Relaxed structures: Fm-3m Xe(100) on Imma SiB3(100)

4 cells of Xe(100) on 1 of SiB3(100), with [001] along [001]; the film is strained by +2.5% and +1.3% in the plane and −2.3% along its normal. The learned potential PET-MAD placed the film on the substrate, for up to three pairs of terminations. DFT then relaxed up to 6 Å on each side of the interface, with the rest of the substrate held and the rest of the film rigid, and the same atoms of each slab alone.

The interface (B144Si48Xe24), relaxed in r2SCAN+rVV10:
216
Lattice="6.1996 0 0 0 12.5422 0 0 0 56" pbc="T T F"
Si 0.878 3.12 7.134
Si 5.349 9.391 7.12
B 5.392 0.054 7.603
B 5.416 6.2 7.6
B 0.81 6.325 7.608
B 0.786 12.472 7.604
B 0.09 1.461 7.992
B 0.117 4.791 8.003
B 6.113 7.732 7.993
B 6.087 11.064 8.001
B 1.468 0.83 8.898
B 4.787 1.018 8.877
Si 3.071 1.993 8.9
Si 3.091 4.279 8.923
B 4.809 5.244 8.879
B 1.488 5.439 8.91
B 4.734 7.1 8.896
B 1.415 7.292 8.88
Si 3.13 8.266 8.895
Si 3.109 10.549 8.922
B 1.392 11.515 8.881
B 4.713 11.708 8.904
B 0.035 1.424 9.827
B 0.052 4.848 9.834
B 6.164 7.695 9.827
B 6.149 11.119 9.832
B 5.236 0.046 10.342
B 5.247 6.225 10.341
B 0.963 6.318 10.344
B 0.952 12.495 10.341
Si 0.398 3.131 10.876
Si 5.808 9.403 10.876
Si 2.701 3.131 11.17
Si 3.504 9.402 11.168
B 4.063 0.028 11.605
B 4.067 6.243 11.604
B 2.137 6.299 11.605
B 2.132 12.514 11.604
B 3.08 1.409 12.15
B 3.081 4.861 12.149
B 3.12 7.68 12.149
B 3.12 11.132 12.149
B 1.681 0.869 13.066
B 4.488 0.934 13.066
Si 6.184 1.94 13.066
Si 6.184 4.332 13.066
B 4.488 5.337 13.066
B 1.681 5.402 13.066
B 4.519 7.14 13.066
B 1.712 7.205 13.066
Si 0.016 8.211 13.066
Si 0.016 10.603 13.066
B 1.712 11.608 13.066
B 4.519 11.673 13.066
B 3.084 1.414 13.992
B 3.084 4.857 13.992
B 3.116 7.685 13.992
B 3.116 11.128 13.992
B 4.062 0.02 14.529
B 2.137 6.291 14.529
B 4.062 6.251 14.529
B 2.137 12.522 14.529
Si 2.706 3.136 15.002
Si 3.494 9.407 15.002
Si 0.394 3.136 15.306
Si 5.806 9.407 15.306
B 5.237 0.02 15.779
B 0.963 6.291 15.779
B 5.237 6.251 15.779
B 0.963 12.522 15.779
B 0.016 1.414 16.316
B 0.016 4.857 16.316
B 6.184 7.685 16.316
B 6.184 11.128 16.316
B 1.419 0.869 17.242
B 4.812 0.934 17.242
Si 3.116 1.94 17.242
Si 3.116 4.332 17.242
B 4.812 5.337 17.242
B 1.419 5.402 17.242
B 4.781 7.14 17.242
B 1.388 7.205 17.242
Si 3.084 8.211 17.242
Si 3.084 10.603 17.242
B 1.388 11.608 17.242
B 4.781 11.673 17.242
B 0.016 1.414 18.168
B 0.016 4.857 18.168
B 6.184 7.685 18.168
B 6.184 11.128 18.168
B 5.237 0.02 18.705
B 0.963 6.291 18.705
B 5.237 6.251 18.705
B 0.963 12.522 18.705
Si 0.394 3.136 19.178
Si 5.806 9.407 19.178
Si 2.706 3.136 19.482
Si 3.494 9.407 19.482
B 4.062 0.02 19.956
B 2.137 6.291 19.956
B 4.062 6.251 19.956
B 2.137 12.522 19.956
B 3.084 1.414 20.492
B 3.084 4.857 20.492
B 3.116 7.685 20.492
B 3.116 11.128 20.492
B 1.681 0.869 21.418
B 4.488 0.934 21.418
Si 6.184 1.94 21.418
Si 6.184 4.332 21.418
B 4.488 5.337 21.418
B 1.681 5.402 21.418
B 4.519 7.14 21.418
B 1.712 7.205 21.418
Si 0.016 8.211 21.418
Si 0.016 10.603 21.418
B 1.712 11.608 21.418
B 4.519 11.673 21.418
B 3.084 1.414 22.345
B 3.084 4.857 22.345
B 3.116 7.685 22.345
B 3.116 11.128 22.345
B 4.062 0.02 22.881
B 2.137 6.291 22.881
B 4.062 6.251 22.881
B 2.137 12.522 22.881
Si 2.706 3.136 23.354
Si 3.494 9.407 23.354
Si 0.394 3.136 23.659
Si 5.806 9.407 23.659
B 5.237 0.02 24.132
B 0.963 6.291 24.132
B 5.237 6.251 24.132
B 0.963 12.522 24.132
B 0.016 1.414 24.668
B 0.016 4.857 24.668
B 6.184 7.685 24.668
B 6.184 11.128 24.668
B 1.419 0.869 25.595
B 4.812 0.934 25.595
Si 3.116 1.94 25.595
Si 3.116 4.332 25.595
B 4.812 5.337 25.595
B 1.419 5.402 25.595
B 4.781 7.14 25.595
B 1.388 7.205 25.595
Si 3.084 8.211 25.595
Si 3.084 10.603 25.595
B 1.388 11.608 25.595
B 4.781 11.673 25.595
B 0.018 1.417 26.513
B 0.018 4.854 26.513
B 6.183 7.687 26.514
B 6.183 11.126 26.514
B 5.239 0.019 27.053
B 0.963 6.29 27.07
B 5.239 6.252 27.053
B 0.963 12.524 27.07
Si 0.368 3.136 27.519
Si 5.824 9.406 27.515
Si 2.696 3.136 27.822
Si 3.5 9.406 27.819
B 4.059 0.018 28.316
B 4.06 6.252 28.317
B 2.141 6.286 28.353
B 2.141 12.527 28.352
B 3.096 1.427 28.841
B 3.097 4.844 28.841
B 3.122 7.694 28.841
B 3.122 11.118 28.84
B 1.687 0.894 29.838
B 4.56 0.945 29.75
Si 0.027 2.012 29.803
Si 0.027 4.258 29.802
B 4.56 5.324 29.751
B 1.688 5.375 29.838
B 1.713 7.21 29.833
B 4.585 7.166 29.753
Si 0.04 8.281 29.785
Si 0.039 10.53 29.782
B 1.713 11.602 29.832
B 4.585 11.646 29.752
B 3.139 1.472 30.689
B 3.14 4.797 30.689
B 3.181 7.743 30.689
B 3.181 11.068 30.688
B 3.949 0.012 31.046
B 3.948 6.258 31.046
B 2.35 6.283 31.165
B 2.35 12.528 31.164
Si 3.771 3.134 31.705
Si 3.847 9.405 31.687
Xe 1.534 3.137 33.775
Xe 1.596 9.407 33.752
Xe 5.255 6.283 33.878
Xe 5.265 12.526 33.874
Xe 4.931 3.136 36.727
Xe 4.945 9.399 36.722
Xe 1.987 12.537 36.747
Xe 1.988 6.271 36.75
Xe 1.923 3.131 39.721
Xe 5.023 6.266 39.721
Xe 1.923 9.402 39.721
Xe 5.023 12.538 39.721
Xe 5.023 3.131 42.711
Xe 1.923 6.266 42.711
Xe 5.023 9.402 42.711
Xe 1.923 12.538 42.711
Xe 5.003 0.019 45.77
Xe 1.903 3.155 45.77
Xe 5.003 6.29 45.77
Xe 1.903 9.426 45.77
Xe 5.022 3.111 48.886
Xe 1.922 6.247 48.886
Xe 5.022 9.383 48.886
Xe 1.922 12.518 48.886

The strained slab of Fm-3m Xe(100) alone (Xe24), relaxed in r2SCAN+rVV10:
24
Lattice="6.1996 0 0 0 12.5422 0 0 0 28.8" pbc="T T F"
Xe 1.914 3.125 6.74
Xe 5.012 6.257 6.735
Xe 1.914 9.392 6.73
Xe 5.012 12.533 6.739
Xe 1.91 6.266 9.848
Xe 5.008 9.396 9.845
Xe 1.911 12.527 9.849
Xe 5.013 3.128 9.851
Xe 1.916 3.132 12.905
Xe 5.016 6.267 12.905
Xe 1.916 9.403 12.905
Xe 5.016 12.538 12.905
Xe 5.016 3.132 15.895
Xe 1.916 6.267 15.895
Xe 5.016 9.403 15.895
Xe 1.916 12.538 15.895
Xe 4.996 0.02 18.954
Xe 1.897 3.156 18.954
Xe 4.996 6.291 18.954
Xe 1.897 9.427 18.954
Xe 5.015 3.112 22.07
Xe 1.915 6.248 22.07
Xe 5.015 9.383 22.07
Xe 1.915 12.519 22.07

The interface (B144Si48Xe24), relaxed in r2SCAN+rVV10:
216
Lattice="6.1996 0 0 0 12.5422 0 0 0 57.6" pbc="T T F"
Si 3.209 9.412 7.268
Si 5.437 9.403 7.804
B 0.766 0.062 8.183
B 5.363 0.109 8.236
B 0.764 6.2 8.181
B 5.361 6.152 8.237
B 6.125 7.674 8.551
B 6.126 11.131 8.553
B 0.007 1.439 8.7
B 0.007 4.824 8.698
Si 3.087 8.169 9.29
Si 3.088 10.624 9.328
B 1.453 0.928 9.492
B 4.759 1.021 9.547
Si 3.089 2.025 9.525
Si 3.087 4.229 9.53
B 4.755 5.235 9.545
B 1.454 5.333 9.492
B 4.716 7.076 9.519
B 1.397 7.182 9.453
B 1.399 11.622 9.455
B 4.718 11.726 9.52
B 6.17 7.659 10.39
B 6.172 11.147 10.393
B 0.025 1.46 10.466
B 0.023 4.801 10.464
B 0.966 6.275 10.939
B 0.968 12.529 10.941
B 5.245 0.045 10.969
B 5.244 6.218 10.966
Si 5.812 9.402 11.415
Si 0.419 3.131 11.512
Si 3.485 9.407 11.673
Si 2.733 3.134 11.786
B 4.063 0.021 12.213
B 4.062 6.246 12.212
B 2.141 6.293 12.202
B 2.143 12.517 12.203
B 3.12 7.692 12.734
B 3.121 11.119 12.739
B 3.083 1.411 12.761
B 3.082 4.859 12.763
B 1.681 0.869 13.666
B 4.488 0.934 13.666
Si 6.184 1.94 13.666
Si 6.184 4.332 13.666
B 4.488 5.337 13.666
B 1.681 5.402 13.666
B 4.519 7.14 13.666
B 1.712 7.205 13.666
Si 0.016 8.211 13.666
Si 0.016 10.603 13.666
B 1.712 11.608 13.666
B 4.519 11.673 13.666
B 3.084 1.414 14.592
B 3.084 4.857 14.592
B 3.116 7.685 14.592
B 3.116 11.128 14.592
B 4.062 0.02 15.129
B 2.137 6.291 15.129
B 4.062 6.251 15.129
B 2.137 12.522 15.129
Si 2.706 3.136 15.602
Si 3.494 9.407 15.602
Si 0.394 3.136 15.906
Si 5.806 9.407 15.906
B 5.237 0.02 16.379
B 0.963 6.291 16.379
B 5.237 6.251 16.379
B 0.963 12.522 16.379
B 0.016 1.414 16.916
B 0.016 4.857 16.916
B 6.184 7.685 16.916
B 6.184 11.128 16.916
B 1.419 0.869 17.842
B 4.812 0.934 17.842
Si 3.116 1.94 17.842
Si 3.116 4.332 17.842
B 4.812 5.337 17.842
B 1.419 5.402 17.842
B 4.781 7.14 17.842
B 1.388 7.205 17.842
Si 3.084 8.211 17.842
Si 3.084 10.603 17.842
B 1.388 11.608 17.842
B 4.781 11.673 17.842
B 0.016 1.414 18.768
B 0.016 4.857 18.768
B 6.184 7.685 18.768
B 6.184 11.128 18.768
B 5.237 0.02 19.305
B 0.963 6.291 19.305
B 5.237 6.251 19.305
B 0.963 12.522 19.305
Si 0.394 3.136 19.778
Si 5.806 9.407 19.778
Si 2.706 3.136 20.083
Si 3.494 9.407 20.083
B 4.062 0.02 20.555
B 2.137 6.291 20.555
B 4.062 6.251 20.555
B 2.137 12.522 20.555
B 3.084 1.414 21.092
B 3.084 4.857 21.092
B 3.116 7.685 21.092
B 3.116 11.128 21.092
B 1.681 0.869 22.018
B 4.488 0.934 22.018
Si 6.184 1.94 22.018
Si 6.184 4.332 22.018
B 4.488 5.337 22.018
B 1.681 5.402 22.018
B 4.519 7.14 22.018
B 1.712 7.205 22.018
Si 0.016 8.211 22.018
Si 0.016 10.603 22.018
B 1.712 11.608 22.018
B 4.519 11.673 22.018
B 3.084 1.414 22.945
B 3.084 4.857 22.945
B 3.116 7.685 22.945
B 3.116 11.128 22.945
B 4.062 0.02 23.481
B 2.137 6.291 23.481
B 4.062 6.251 23.481
B 2.137 12.522 23.481
Si 2.706 3.136 23.954
Si 3.494 9.407 23.954
Si 0.394 3.136 24.259
Si 5.806 9.407 24.259
B 5.237 0.02 24.732
B 0.963 6.291 24.732
B 5.237 6.251 24.732
B 0.963 12.522 24.732
B 0.016 1.414 25.268
B 0.016 4.857 25.268
B 6.184 7.685 25.268
B 6.184 11.128 25.268
B 1.419 0.869 26.195
B 4.812 0.934 26.195
Si 3.116 1.94 26.195
Si 3.116 4.332 26.195
B 4.812 5.337 26.195
B 1.419 5.402 26.195
B 4.781 7.14 26.195
B 1.388 7.205 26.195
Si 3.084 8.211 26.195
Si 3.084 10.603 26.195
B 1.388 11.608 26.195
B 4.781 11.673 26.195
B 0.019 1.432 27.132
B 0.019 4.84 27.133
B 6.184 7.688 27.108
B 6.184 11.126 27.109
B 5.243 0.023 27.663
B 5.243 6.249 27.663
B 0.959 6.291 27.655
B 0.959 12.523 27.655
Si 5.845 9.407 28.097
Si 0.332 3.135 28.201
Si 3.536 9.406 28.369
Si 2.656 3.134 28.485
B 4.056 0.012 28.927
B 2.147 6.307 28.911
B 4.055 6.254 28.927
B 2.147 12.502 28.911
B 3.118 7.732 29.397
B 3.118 11.079 29.399
B 3.073 1.387 29.468
B 3.072 4.881 29.47
B 1.66 7.275 30.335
B 1.66 11.535 30.336
B 1.615 0.824 30.365
B 4.511 0.918 30.407
B 4.511 5.349 30.408
B 1.614 5.443 30.366
B 4.559 7.182 30.377
Si 6.191 8.301 30.363
Si 6.191 10.51 30.364
B 4.558 11.628 30.379
Si 6.184 1.916 30.6
Si 6.184 4.351 30.604
B 3.108 7.629 31.169
B 3.108 11.181 31.172
B 3.039 1.415 31.302
B 3.04 4.853 31.304
B 3.863 6.316 31.707
B 2.272 6.362 31.668
B 2.272 12.449 31.669
B 3.863 12.495 31.708
Si 2.359 3.133 32.059
Si 0.108 3.132 32.604
Xe 0.149 6.565 34.632
Xe 0.053 12.252 34.621
Xe 3.172 9.409 34.813
Xe 3.274 3.104 35.113
Xe 3.272 6.28 37.829
Xe 0.127 3.051 37.917
Xe 0.16 9.391 37.898
Xe 3.248 12.457 37.872
Xe 3.222 3.075 40.92
Xe 0.122 6.211 40.92
Xe 3.222 9.346 40.92
Xe 0.122 12.482 40.92
Xe 0.122 3.075 43.911
Xe 3.222 6.211 43.911
Xe 0.122 9.346 43.911
Xe 3.222 12.482 43.911
Xe 3.203 3.099 46.97
Xe 0.103 6.235 46.97
Xe 3.203 9.37 46.97
Xe 0.103 12.506 46.97
Xe 0.121 3.056 50.086
Xe 3.221 6.191 50.086
Xe 0.121 9.327 50.086
Xe 3.221 12.463 50.086
